Relaxed structures from a DFT study of B on Al's site next to a vacancy of N in AlN (P63mc)

They can include metastable forms, forms that only their symmetry keeps from distorting, and reference structures, such as a clean host or a free molecule. Many lattices were held, and may come from another functional. Learned potentials proposed many of the starting structures, and made any amorphous part.

A supercell with the defect (79 Al, 1 B and 79 N atoms, charge -1), relaxed in r2SCAN:
159
Lattice="-12.4285 0 0 6.2142 -5.3817 9.9579 -1.5536 13.4542 0" pbc="T T T"
Al -9.306 1.741 0.033
Al -12.486 1.771 0.03
Al -6.209 1.781 0.001
Al -10.879 4.466 0.005
Al -7.772 4.465 -0.001
Al -4.665 4.484 0
Al -1.555 4.478 -0.001
Al -9.315 7.16 0.002
Al -6.143 12.558 0.007
Al -2.825 12.633 0.048
B -13.03 13.107 0.401
N -10.913 -0.777 1.775
N -1.553 9.92 1.831
N -7.745 -0.88 1.891
N -4.656 -0.893 1.913
N -9.309 1.811 1.925
N -6.206 1.798 1.901
N -3.112 1.805 1.903
N -0.024 1.833 1.937
N -10.878 4.493 1.906
N -7.765 4.488 1.899
N -4.659 4.494 1.899
N -1.56 4.499 1.9
N -9.32 7.178 1.903
N -6.213 7.176 1.894
N -3.104 7.187 1.9
N -0.003 7.185 1.892
N -10.882 9.878 1.889
N -7.765 9.866 1.901
N -4.664 9.867 1.902
N -1.584 -0.884 1.96
Al -0.01 8.994 2.45
Al -10.896 11.709 2.356
Al -7.757 0.898 2.491
Al -4.657 0.895 2.494
Al -1.568 0.906 2.514
Al -10.877 0.968 2.518
Al -9.319 3.604 2.492
Al -6.208 3.589 2.485
Al -3.108 3.595 2.492
Al -0.01 3.617 2.507
Al -10.876 6.292 2.489
Al -7.764 6.284 2.489
Al -4.66 6.289 2.494
Al -1.554 6.292 2.491
Al -9.327 8.982 2.481
Al -6.213 8.967 2.493
Al -3.099 8.995 2.467
Al -7.766 11.661 2.484
Al -4.667 11.656 2.499
Al -1.56 11.705 2.453
N -9.347 -1.772 4.31
N -6.217 -1.805 4.393
N -3.117 -1.814 4.413
N 0.008 -1.787 4.367
N -7.765 0.897 4.39
N -4.658 0.89 4.395
N -1.559 0.901 4.412
N 1.547 0.906 4.398
N -9.328 3.589 4.386
N -6.207 3.581 4.378
N -3.102 3.589 4.39
N -0.001 3.601 4.405
N -7.764 6.272 4.385
N -4.661 6.281 4.391
N -1.549 6.283 4.389
N 1.559 6.286 4.388
N -6.217 8.949 4.398
N -9.321 8.972 4.388
N -3.108 8.978 4.378
N -0.013 8.972 4.36
Al 1.542 9.884 4.93
Al -7.783 -0.908 4.951
Al -4.666 -0.907 4.988
Al -1.558 -0.906 4.971
Al 1.552 -0.895 4.971
Al -9.317 1.796 4.979
Al -6.211 1.789 4.979
Al -3.112 1.796 4.991
Al -0.008 1.804 4.991
Al -7.764 4.475 4.962
Al -4.658 4.485 4.982
Al -1.557 4.494 4.992
Al 1.556 4.497 4.991
Al -9.309 7.174 4.987
Al -6.219 7.158 5.016
Al -3.105 7.18 4.983
Al 0.007 7.183 4.981
Al -4.673 9.845 5.004
Al -7.761 9.853 4.993
Al -1.555 9.871 4.968
N 3.099 -3.582 6.837
N -7.764 4.424 6.839
N -6.197 -3.615 6.901
N -3.137 -3.633 6.922
N -0.004 -3.594 6.87
N -7.772 -0.917 6.862
N -4.663 -0.914 6.889
N -1.561 -0.917 6.88
N 1.549 -0.904 6.871
N -6.21 1.77 6.875
N -3.107 1.784 6.885
N -0.001 1.792 6.888
N 3.104 1.775 6.873
N -4.657 4.463 6.863
N -1.551 4.484 6.887
N 1.561 4.489 6.887
N -6.231 7.124 6.92
N -9.291 7.165 6.887
N -3.096 7.171 6.869
N 0.024 7.172 6.881
Al -6.217 -1.817 7.473
Al -3.116 -1.826 7.479
Al -0.003 -1.805 7.468
Al 3.103 -1.803 7.464
Al -7.767 0.88 7.459
Al -4.658 0.882 7.474
Al -1.556 0.884 7.47
Al 1.552 0.889 7.469
Al -6.201 3.569 7.456
Al -3.107 3.586 7.483
Al 0.006 3.594 7.479
Al 3.107 3.57 7.467
Al -7.77 6.188 7.542
Al -4.651 6.256 7.538
Al -1.541 6.282 7.482
Al 1.591 6.286 7.512
Al -3.107 8.949 7.479
Al 0.004 8.967 7.461
Al 3.095 8.968 7.456
Al -6.235 8.886 7.556
N 4.614 -4.437 9.329
N -4.512 6.194 9.345
N -1.537 -4.493 9.374
N 1.556 -4.482 9.362
N -6.216 -1.812 9.376
N -3.116 -1.834 9.383
N 0.001 -1.803 9.369
N 3.099 -1.787 9.365
N -4.658 0.878 9.373
N -1.548 0.876 9.369
N 1.552 0.889 9.367
N 4.663 0.883 9.36
N -3.082 3.549 9.375
N -6.205 3.573 9.35
N 0.019 3.593 9.374
N 3.1 3.553 9.359
N -1.48 6.283 9.375
N 1.66 6.311 9.403
N -4.677 -4.58 9.512
Al 4.658 4.536 9.843
Al -6.214 1.792 9.949
Al -4.646 4.499 9.933
Al -3.092 7.145 9.937
Al 3.092 -3.584 9.956
Al 0.004 1.797 9.954
Al 3.11 1.783 9.957
Al -1.545 4.489 9.953
Al 1.583 4.509 9.956
